Relaxed structures from a DFT study of these cases:
- a Si vacancy with added 2 H near the interface of Si3N4 on Si(001)
- a Si vacancy near the interface of Si3N4 on Si(001)

They can include metastable forms and reference structures, such as a clean host or a free molecule. Learned potentials proposed many of the starting structures, and made any amorphous part.

A periodic cell (H18N72Si162, charge -1, net moment 1 μB), relaxed in HSE06:
252
Lattice="11.5491 0 0 0 11.5491 0 0.5542 0.4135 28.1478" pbc="T T T"
N 6.866 3.542 0.027
Si 6.557 8.954 0.037
N 11.408 5.023 0.107
N 6.548 10.639 0.126
H 0.089 5.997 0.259
N 4.04 3.95 0.457
N 4.152 0.23 0.578
Si 9.706 0.459 0.795
Si 9.925 4.564 0.987
Si 9.717 8.475 0.959
Si 2.489 3.472 1.14
Si 5.64 3.808 1.204
Si 2.545 11.527 1.24
Si 2.826 7.734 1.339
Si 5.64 11.417 1.413
Si 5.216 7.842 1.557
Si 9.967 2.372 2.209
Si 2.136 5.667 2.334
Si 9.779 6.401 2.371
Si 5.888 5.811 2.5
Si 9.637 10.208 2.477
Si 5.991 1.924 2.564
Si 2.174 9.646 2.584
Si 2.275 1.817 2.698
Si 5.721 9.685 2.935
Si 8.037 2.167 3.707
Si 0.199 6.06 3.685
Si 0.207 2.158 3.771
Si 7.878 6.052 3.755
Si 0.105 9.885 3.764
Si 3.973 5.774 3.878
Si 4.153 1.937 4.049
Si 7.835 9.85 3.95
Si 3.847 9.74 4.228
Si 0.195 4.116 5.092
Si 7.935 4.083 5.097
Si 0.183 7.919 5.128
Si 0.175 0.237 5.175
Si 7.901 0.282 5.207
Si 7.862 7.878 5.228
Si 4.056 3.933 5.294
Si 3.959 7.696 5.311
Si 4.014 0.133 5.491
Si 6.033 4.035 6.547
Si 9.839 4.067 6.486
Si 9.824 7.832 6.529
Si 9.82 0.201 6.571
Si 2.071 4.034 6.55
Si 2.031 7.839 6.605
Si 5.944 7.832 6.589
Si 2.017 0.211 6.675
Si 6.028 0.195 6.671
Si 9.825 2.177 7.891
Si 9.829 5.926 7.935
Si 2.075 9.769 7.947
Si 5.99 9.758 7.947
Si 9.824 9.768 7.869
Si 2.048 2.16 7.975
Si 5.994 2.155 7.968
Si 2.066 5.925 7.957
Si 5.987 5.927 7.954
Si 4.023 2.158 9.278
Si 7.932 2.176 9.298
Si 11.691 2.177 9.331
Si 4.027 5.947 9.276
Si 7.905 5.928 9.315
Si 11.728 5.911 9.344
Si 7.935 9.732 9.267
Si 11.699 9.741 9.287
Si 4.032 9.774 9.267
Si 7.956 0.174 10.512
Si 11.691 0.173 10.544
Si 4.032 0.179 10.559
Si 4.02 4.061 10.681
Si 7.923 7.838 10.682
Si 11.717 7.835 10.694
Si 4.034 7.853 10.66
Si 0.211 4.049 10.784
Si 7.873 4.056 10.755
Si 6.032 0.186 11.802
Si 2.061 0.196 11.854
Si 9.816 11.673 11.939
Si 2.106 7.836 12.037
Si 5.977 7.824 12.008
Si 5.89 4.073 12.104
Si 9.815 4.07 12.104
Si 9.815 7.782 12.098
Si 2.179 4.083 12.153
Si 2.094 9.862 13.231
Si 6.015 9.857 13.18
Si 2.18 2.019 13.327
Si 5.913 2.006 13.264
Si 9.822 2.047 13.269
Si 9.823 9.768 13.338
Si 5.843 6.002 13.52
Si 9.812 5.914 13.611
Si 2.214 6.025 13.567
Si 4.074 10.384 14.373
Si 7.862 1.972 14.53
Si 4.071 1.279 14.574
Si 11.76 2.032 14.581
Si 7.872 9.731 14.642
Si 11.762 9.805 14.672
Si 7.774 5.833 14.896
Si 11.819 5.96 14.961
Si 4.048 6.218 15.086
Si 4.118 8.57 15.843
Si 7.881 11.682 15.943
Si 11.758 11.743 16.002
Si 7.796 3.7 16.074
Si 11.716 3.814 16.082
Si 7.771 7.861 16.118
Si 11.865 8.023 16.226
Si 4.193 1.5 16.907
H 9.607 9.821 17.127
Si 9.763 0.676 17.278
Si 9.769 3.155 17.281
Si 9.748 8.328 17.276
Si 5.879 8.54 17.402
Si 2.387 8.768 17.372
Si 2.039 0.366 17.533
Si 6.107 11.682 17.514
Si 6.232 2.903 17.733
Si 1.64 3.181 17.851
N 6.071 10.083 18.212
N 2.13 10.319 18.284
H 6.276 6.544 18.542
N 2.77 7.468 18.493
N 6.666 1.37 18.647
N 1.319 1.582 18.612
N 5.612 7.309 18.612
N 9.749 3.971 18.894
N 6.609 4.198 18.935
H 11.588 7.231 18.858
N 1.249 4.486 18.988
H 6.776 10.021 18.952
Si 4.156 6.791 19.332
N 3.971 5.053 19.403
Si 9.895 11.163 19.433
Si 1.365 7.366 19.491
N 11.121 9.912 19.458
Si 9.819 8.719 19.595
Si 8.182 4.038 19.716
Si 11.258 4.226 19.802
Si 1.238 10.175 19.799
Si 5.31 4.214 20.145
N 8.716 10.052 20.089
Si 0.609 1.325 20.191
Si 2.431 4.891 20.241
Si 6.507 1.638 20.337
N 10.524 0.798 20.448
N 1.651 8.747 20.524
H 9.9 1.563 20.683
N 5.095 2.608 20.678
N 11.944 2.907 20.724
N 7.818 2.658 20.755
N 1.738 6.352 20.771
H 4 10.242 20.906
N 1.531 11.528 20.88
N 9.3 7.781 20.988
N 8.358 5.09 21.099
N 4.158 7.147 21.133
H 6.101 8.62 21.119
N 10.922 5.095 21.294
H 6.497 5.699 21.524
Si 2.588 7.723 21.495
N 6.025 0.544 21.605
N 5.743 5.03 21.617
Si 8.345 9.221 21.586
Si 9.574 6.18 21.687
N 3.052 4.365 21.792
N 6.619 9.215 21.762
N 3.986 10.411 21.911
Si 11.219 3.541 22.103
Si 8.271 3.668 22.068
Si 4.868 1.767 22.175
Si 4.273 5.679 22.167
Si 5.699 10.557 22.338
Si 2.634 11.472 22.253
N 3.154 1.57 22.389
H 11.593 8.731 22.435
N 9.756 2.867 22.468
Si 2.486 3.107 22.837
H 11.008 11.599 22.816
N 11.305 7.974 23.041
N 2.414 8.081 23.091
N 0.808 3.062 23.247
N 8.972 9.569 23.218
N 9.268 6.449 23.425
N 5.427 2.027 23.831
N 7.952 3.85 23.776
Si 9.815 8.112 23.815
N 2.091 10.841 23.826
N 10.885 11.555 23.826
N 8.214 0.969 23.89
N 4.227 5.94 23.884
Si 1.106 7.431 23.912
Si 9.073 2.452 23.961
N 6.055 10.81 24.042
N 1.364 5.792 24.092
H 4.427 7.928 24.25
Si 9.224 11.102 24.183
Si 2.66 9.247 24.305
N 3.082 3.53 24.369
Si 6.576 0.878 24.456
H 0.614 5.282 24.547
Si 8.391 5.368 24.508
Si 2.836 5.204 24.732
N 4.29 8.828 24.7
Si 0.794 11.55 24.78
Si 11.967 2.75 24.863
N 7.034 6.323 24.909
Si 5.487 5.65 25.008
N 10.26 2.532 25.118
Si 4.46 2.798 25.072
N 1.395 8.436 25.306
Si 5.546 9.765 25.316
N 1.285 1.494 25.547
N 10.092 8.417 25.542
N 5.226 4.151 25.784
N 11.945 4.099 25.914
N 8.798 10.843 25.858
N 9.132 4.939 26.034
N 11.89 10.719 26.148
N 6.565 1.01 26.201
Si 11.658 9.044 26.246
N 3.92 1.733 26.32
Si 10.306 3.759 26.275
N 6.972 8.846 26.3
Si 8.815 9.234 26.352
N 2.811 5.342 26.477
Si 6.75 7.083 26.46
N 4.738 10.575 26.546
N 5.173 6.528 26.56
Si 2.304 1.722 26.947
Si 5.03 0.633 27.008
H 4.015 10.047 27.012
Si 7.993 11.941 27.037
Si 4.434 5.069 27.062
Si 1.422 4.581 27.163
H 10.245 3.282 27.658
Si 8.581 5.108 27.698
N 7.763 6.595 27.716
Si 11.993 11.077 27.824
N 9.026 1.329 27.906
N 2.065 3.19 27.94
N 11.599 9.251 28.016
N 2.03 11.891 28.003
H 7.763 2.991 28.119
H 8.361 7.33 28.081
H 3.004 8.339 28.058
N 8.839 9.002 28.059

A periodic cell (H18N72Si162, charge -2), relaxed in HSE06:
252
Lattice="11.5491 0 0 0 11.5491 0 0.5542 0.4135 28.1478" pbc="T T T"
N 6.874 3.54 0.03
Si 6.564 8.949 0.026
N 11.417 5.018 0.102
N 6.557 10.634 0.122
H 0.1 5.991 0.256
N 4.047 3.948 0.453
N 4.158 0.224 0.572
Si 9.712 0.457 0.791
Si 9.933 4.561 0.981
Si 9.724 8.474 0.953
Si 2.495 3.471 1.134
Si 5.645 3.807 1.203
Si 2.551 11.526 1.235
Si 2.829 7.734 1.341
Si 5.646 11.413 1.407
Si 5.22 7.842 1.551
Si 9.969 2.371 2.208
Si 2.137 5.667 2.335
Si 9.783 6.399 2.367
Si 5.89 5.812 2.5
Si 9.639 10.206 2.474
Si 5.991 1.923 2.563
Si 2.175 9.648 2.583
Si 2.276 1.817 2.694
Si 5.722 9.684 2.932
Si 8.036 2.17 3.709
Si 0.198 6.062 3.688
Si 0.208 2.16 3.772
Si 7.88 6.055 3.755
Si 0.105 9.887 3.766
Si 3.973 5.778 3.88
Si 4.151 1.939 4.049
Si 7.835 9.852 3.95
Si 3.849 9.743 4.227
Si 0.19 4.118 5.096
Si 7.931 4.087 5.101
Si 0.177 7.922 5.135
Si 0.171 0.241 5.178
Si 7.897 0.284 5.21
Si 7.858 7.881 5.231
Si 4.051 3.936 5.296
Si 3.955 7.701 5.315
Si 4.01 0.136 5.492
Si 9.832 4.073 6.494
Si 9.816 7.839 6.539
Si 9.815 0.207 6.576
Si 2.065 4.04 6.556
Si 6.026 4.039 6.551
Si 2.026 7.845 6.611
Si 5.939 7.836 6.594
Si 2.013 0.216 6.678
Si 6.022 0.198 6.675
Si 9.815 2.181 7.9
Si 9.817 5.933 7.947
Si 9.812 9.778 7.88
Si 2.039 2.166 7.982
Si 5.985 2.159 7.974
Si 2.054 5.931 7.965
Si 5.975 5.93 7.961
Si 2.067 9.777 7.955
Si 5.983 9.763 7.954
Si 4.012 2.164 9.286
Si 7.92 2.181 9.309
Si 11.681 2.183 9.341
Si 7.888 5.933 9.327
Si 4.013 5.952 9.287
Si 7.921 9.745 9.283
Si 4.024 9.782 9.276
Si 11.69 9.751 9.295
Si 11.717 5.922 9.358
Si 7.933 0.187 10.538
Si 4.02 0.187 10.571
Si 11.677 0.18 10.558
Si 4.004 4.066 10.693
Si 7.905 7.846 10.691
Si 11.707 7.85 10.707
Si 4.02 7.86 10.67
Si 7.857 4.059 10.768
Si 11.745 4.056 10.796
Si 6.005 0.213 11.836
Si 2.049 0.201 11.866
Si 5.958 7.843 12.023
Si 9.8 11.683 11.954
Si 5.872 4.079 12.119
Si 9.799 4.071 12.119
Si 9.798 7.785 12.105
Si 2.095 7.851 12.055
Si 2.162 4.08 12.166
Si 5.977 9.877 13.204
Si 2.161 2.015 13.346
Si 5.87 2.029 13.315
Si 9.808 2.052 13.294
Si 9.79 9.77 13.343
Si 2.079 9.877 13.258
Si 5.843 6.014 13.526
Si 9.809 5.92 13.621
Si 2.198 6.028 13.572
Si 4.049 10.428 14.421
Si 7.843 2.003 14.548
Si 11.745 2.015 14.609
Si 4.027 1.33 14.67
Si 7.84 9.766 14.655
Si 11.725 9.79 14.674
Si 7.774 5.848 14.905
Si 11.815 5.916 14.975
Si 4.043 6.23 15.079
Si 4.109 8.574 15.843
Si 7.78 11.715 15.963
Si 11.676 11.707 16.018
Si 7.831 3.731 16.096
Si 11.805 3.777 16.132
Si 7.752 7.888 16.117
Si 11.857 7.992 16.214
Si 3.988 1.702 17.014
H 9.621 9.812 17.131
Si 9.691 0.677 17.27
Si 9.812 3.169 17.256
Si 9.742 8.316 17.268
Si 5.864 8.582 17.409
Si 2.377 8.736 17.367
Si 1.991 0.299 17.491
Si 5.962 11.755 17.516
Si 6.207 2.984 17.719
Si 1.833 3.091 17.834
N 6.022 10.132 18.205
N 2.115 10.259 18.278
N 2.778 7.444 18.491
N 6.647 1.407 18.621
N 1.285 1.517 18.583
H 6.302 6.595 18.557
N 5.624 7.349 18.623
H 11.597 7.183 18.849
N 9.799 3.962 18.887
H 6.748 10.09 18.926
N 6.673 4.25 18.953
N 1.335 4.421 18.977
Si 4.175 6.798 19.332
N 4.027 5.063 19.409
Si 9.882 11.155 19.419
Si 1.373 7.331 19.484
N 11.112 9.903 19.452
Si 9.819 8.708 19.586
Si 8.234 4.038 19.704
Si 11.325 4.193 19.772
Si 1.233 10.145 19.787
Si 5.374 4.24 20.145
N 8.709 10.033 20.084
Si 0.606 1.292 20.159
Si 2.481 4.869 20.222
Si 6.523 1.651 20.309
N 10.518 0.773 20.451
N 1.629 8.714 20.526
H 9.9 1.549 20.665
N 5.132 2.638 20.686
N 7.852 2.648 20.739
N 0.415 2.871 20.716
N 1.766 6.322 20.761
H 4.006 10.218 20.899
N 1.531 11.499 20.872
N 9.321 7.769 20.991
N 8.397 5.078 21.102
N 4.171 7.151 21.137
H 6.116 8.63 21.097
N 10.963 5.074 21.274
H 6.523 5.731 21.544
Si 2.591 7.703 21.486
N 6.036 0.547 21.585
N 5.78 5.049 21.634
Si 8.354 9.208 21.579
Si 9.614 6.161 21.678
N 3.086 4.359 21.792
N 6.628 9.206 21.763
N 3.998 10.405 21.901
Si 11.241 3.522 22.081
Si 8.295 3.655 22.057
Si 4.888 1.773 22.157
Si 4.294 5.679 22.162
Si 2.643 11.467 22.23
Si 5.711 10.56 22.318
N 3.172 1.564 22.372
H 11.604 8.701 22.401
N 9.778 2.859 22.469
Si 2.504 3.101 22.823
H 11.017 11.594 22.806
N 11.32 7.97 23.04
N 2.426 8.073 23.084
N 0.826 3.058 23.239
N 8.979 9.557 23.217
N 9.294 6.434 23.423
N 5.439 2.023 23.825
N 7.968 3.838 23.77
Si 9.828 8.102 23.806
N 2.105 10.84 23.817
N 10.896 11.546 23.818
N 8.227 0.961 23.887
N 4.239 5.936 23.884
Si 1.12 7.428 23.908
Si 9.09 2.444 23.954
N 6.064 10.808 24.029
N 1.378 5.789 24.089
H 4.437 7.924 24.242
Si 9.236 11.092 24.175
Si 2.671 9.246 24.289
Si 6.587 0.875 24.445
N 3.093 3.522 24.364
H 0.622 5.274 24.526
Si 8.407 5.356 24.497
Si 2.849 5.197 24.723
N 4.299 8.823 24.695
Si 0.807 11.545 24.768
Si 11.981 2.747 24.851
N 7.05 6.312 24.904
Si 5.501 5.642 25.001
N 10.275 2.52 25.116
Si 4.471 2.792 25.062
N 1.409 8.434 25.302
Si 5.556 9.764 25.3
N 1.296 1.489 25.541
N 10.105 8.411 25.538
N 5.238 4.143 25.781
N 11.956 4.093 25.907
N 8.811 10.838 25.854
N 9.142 4.926 26.032
N 11.901 10.717 26.14
N 6.576 1.002 26.194
Si 11.67 9.042 26.237
N 3.932 1.728 26.316
Si 10.319 3.748 26.27
N 6.984 8.84 26.293
Si 8.827 9.228 26.345
N 2.822 5.336 26.472
Si 6.764 7.075 26.451
N 4.753 10.568 26.54
N 5.189 6.521 26.556
Si 2.314 1.718 26.938
Si 5.041 0.628 27
H 4.022 10.041 26.993
Si 8.002 11.935 27.029
Si 4.445 5.063 27.054
Si 1.432 4.577 27.154
H 10.265 3.279 27.657
Si 8.59 5.101 27.691
N 7.775 6.59 27.71
Si 12 11.076 27.815
N 9.031 1.325 27.903
N 2.074 3.186 27.934
N 11.607 9.252 28.01
N 2.037 11.889 27.998
H 7.769 2.987 28.121
H 8.374 7.325 28.074
H 3.002 8.336 28.06
N 8.848 8.998 28.053

A periodic cell (H20N72Si162, charge -2), relaxed in r2SCAN:
254
Lattice="11.5491 0 0 0 11.5491 0 0.5542 0.4135 28.1478" pbc="T T T"
N 6.865 3.525 0.026
Si 6.567 8.943 0.041
N 11.402 5.022 0.084
N 6.561 10.631 0.12
H 0.123 5.977 0.287
N 4.042 3.926 0.46
N 4.162 0.218 0.569
Si 9.717 0.452 0.801
Si 9.925 4.553 0.978
Si 9.722 8.462 0.969
Si 2.483 3.456 1.143
Si 5.644 3.793 1.213
Si 2.553 11.516 1.237
Si 2.82 7.723 1.328
Si 5.651 11.41 1.412
Si 5.216 7.829 1.546
Si 9.968 2.364 2.223
Si 2.131 5.659 2.343
Si 9.773 6.383 2.375
Si 5.887 5.802 2.508
Si 9.635 10.198 2.483
Si 5.994 1.913 2.581
Si 2.17 9.637 2.578
Si 2.269 1.803 2.706
Si 5.721 9.674 2.93
Si 8.036 2.159 3.733
Si 0.191 6.05 3.7
Si 0.203 2.146 3.795
Si 7.875 6.043 3.771
Si 0.105 9.883 3.77
Si 3.969 5.766 3.891
Si 7.829 9.845 3.958
Si 4.146 1.927 4.061
Si 3.845 9.73 4.225
Si 0.185 4.108 5.119
Si 7.93 4.077 5.127
Si 0.177 7.92 5.139
Si 0.166 0.221 5.203
Si 7.894 0.266 5.236
Si 7.854 7.877 5.241
Si 4.049 3.925 5.311
Si 3.952 7.695 5.325
Si 4.007 0.118 5.502
Si 9.83 4.063 6.528
Si 9.818 7.847 6.54
Si 9.81 0.178 6.612
Si 2.064 4.029 6.577
Si 6.021 4.029 6.575
Si 2.025 7.838 6.624
Si 5.934 7.83 6.606
Si 2.014 0.198 6.7
Si 6.013 0.183 6.698
Si 9.806 2.157 7.928
Si 9.817 5.957 7.949
Si 9.803 9.747 7.937
Si 5.978 2.145 7.998
Si 2.042 2.151 8
Si 2.061 5.927 7.982
Si 5.973 5.931 7.977
Si 5.975 9.746 7.981
Si 2.071 9.76 7.986
Si 4.007 2.152 9.316
Si 7.911 2.156 9.338
Si 4.016 5.946 9.315
Si 7.894 5.949 9.331
Si 7.895 9.727 9.335
Si 11.702 9.726 9.342
Si 4.025 9.773 9.319
Si 11.684 2.155 9.359
Si 11.714 5.933 9.36
Si 4.042 0.18 10.611
Si 7.885 0.165 10.59
Si 11.687 0.156 10.601
Si 4.03 4.061 10.717
Si 7.859 4.077 10.742
Si 4.023 7.846 10.719
Si 11.72 4.062 10.77
Si 7.863 7.824 10.759
Si 11.737 7.822 10.775
Si 5.982 0.283 11.938
Si 2.073 11.721 11.903
Si 9.784 11.672 11.966
Si 5.925 3.996 12.115
Si 2.129 4.087 12.118
Si 9.787 4.055 12.105
Si 5.913 7.837 12.142
Si 9.794 7.78 12.125
Si 2.137 7.847 12.16
Si 9.733 2.045 13.296
Si 2.029 2.059 13.271
Si 5.951 9.915 13.282
Si 5.661 2.071 13.422
Si 9.792 9.761 13.364
Si 2.111 9.89 13.362
Si 2.172 5.942 13.638
Si 5.853 5.895 13.574
Si 9.793 5.906 13.607
H 3.16 1.893 14.226
Si 7.73 1.992 14.468
Si 11.668 2 14.578
Si 4.062 10.25 14.638
Si 7.848 9.751 14.675
Si 11.716 9.791 14.713
Si 7.79 5.827 14.928
Si 11.767 5.918 14.99
Si 4.036 6.022 15.195
H 3.978 3.185 15.318
Si 4.133 8.359 15.941
Si 7.815 11.727 15.929
Si 7.842 3.693 16.05
Si 11.685 11.724 16.04
Si 4.058 0.552 16.143
Si 11.725 3.77 16.088
Si 7.76 7.864 16.138
Si 11.852 7.982 16.243
Si 3.991 3.819 16.663
H 9.607 9.783 17.149
Si 9.685 0.662 17.258
Si 9.789 3.136 17.258
Si 9.737 8.29 17.291
Si 2.38 8.705 17.397
Si 5.98 11.672 17.406
Si 2.081 11.79 17.404
Si 5.906 8.55 17.472
Si 6.157 3.167 17.632
Si 1.823 3.286 17.73
N 6.106 10.116 18.24
N 2.108 10.243 18.288
N 6.303 1.524 18.481
N 1.63 1.631 18.503
N 2.774 7.441 18.552
H 6.34 6.594 18.694
N 5.659 7.35 18.721
N 9.805 3.982 18.866
N 6.654 4.313 18.938
N 1.335 4.518 18.939
H 11.581 7.18 18.907
H 6.891 10.083 18.901
N 4.022 5.095 19.445
Si 4.183 6.829 19.392
Si 9.922 11.154 19.383
Si 1.357 7.335 19.534
N 11.124 9.884 19.455
Si 9.821 8.706 19.6
Si 8.228 4.053 19.659
Si 11.331 4.237 19.745
Si 1.237 10.143 19.794
Si 0.777 1.358 20.041
N 8.744 10.07 20.119
N 10.662 0.857 20.237
Si 6.429 1.675 20.213
Si 5.382 4.292 20.175
Si 2.469 4.889 20.253
H 10.043 1.649 20.374
N 7.832 2.612 20.626
N 1.619 8.727 20.568
N 5.116 2.699 20.706
N 0.499 2.916 20.657
N 1.749 6.329 20.814
N 1.58 11.528 20.825
H 4.003 10.23 20.874
N 9.305 7.757 20.991
H 6.147 8.684 21.009
N 8.395 5.043 21.079
N 4.162 7.17 21.182
N 10.955 5.062 21.264
N 6.003 0.557 21.516
Si 2.583 7.717 21.523
H 6.515 5.795 21.587
Si 8.357 9.212 21.588
N 5.788 5.093 21.662
Si 9.597 6.142 21.669
N 6.628 9.208 21.74
N 3.088 4.372 21.812
N 3.993 10.389 21.884
Si 11.253 3.485 22.036
Si 8.302 3.587 21.988
Si 4.894 1.79 22.151
Si 4.29 5.699 22.197
Si 2.654 11.468 22.22
Si 5.707 10.566 22.283
N 3.179 1.567 22.368
N 9.789 2.781 22.388
H 11.601 8.719 22.432
Si 2.509 3.101 22.826
H 11.032 11.565 22.796
N 11.318 7.972 23.055
N 2.423 8.068 23.116
N 0.824 3.038 23.215
N 8.968 9.534 23.23
N 9.293 6.41 23.413
N 7.992 3.803 23.708
N 5.447 2.026 23.817
Si 9.823 8.079 23.819
N 2.108 10.832 23.809
N 10.899 11.518 23.807
N 8.229 0.937 23.858
Si 9.108 2.411 23.9
N 4.224 5.937 23.91
Si 1.113 7.426 23.93
N 6.059 10.813 24.001
N 1.362 5.783 24.093
H 4.445 7.917 24.233
Si 9.235 11.073 24.172
Si 2.677 9.241 24.311
Si 6.593 0.873 24.437
N 3.085 3.519 24.372
H 0.596 5.266 24.511
Si 8.396 5.32 24.47
Si 2.831 5.194 24.737
N 4.309 8.812 24.695
Si 11.987 2.735 24.834
Si 0.807 11.53 24.768
N 7.047 6.292 24.885
Si 5.498 5.631 25.011
N 10.28 2.501 25.073
Si 4.471 2.787 25.062
N 1.415 8.425 25.329
Si 5.565 9.762 25.282
N 1.297 1.478 25.531
N 10.104 8.387 25.55
N 5.243 4.13 25.788
N 11.95 4.074 25.9
N 8.818 10.828 25.852
N 9.119 4.879 26.008
N 11.894 10.707 26.144
N 6.584 0.999 26.185
Si 10.309 3.715 26.247
N 3.931 1.722 26.31
N 6.99 8.831 26.279
Si 11.67 9.029 26.258
Si 8.827 9.215 26.35
Si 6.773 7.067 26.44
N 2.818 5.329 26.482
N 4.757 10.57 26.52
N 5.197 6.51 26.567
Si 2.311 1.709 26.935
Si 5.044 0.626 26.997
H 4.045 10.029 26.992
Si 8.009 11.929 27.027
Si 4.446 5.053 27.066
Si 1.421 4.567 27.154
H 10.262 3.251 27.631
Si 8.59 5.077 27.677
N 7.796 6.576 27.685
Si 12.002 11.07 27.822
N 9.041 1.319 27.897
N 2.062 3.173 27.933
H 2.994 8.322 28.044
N 11.608 9.24 28.026
N 2.044 11.876 27.991
H 7.759 2.971 28.121
H 8.386 7.305 28.073
N 8.849 8.993 28.06
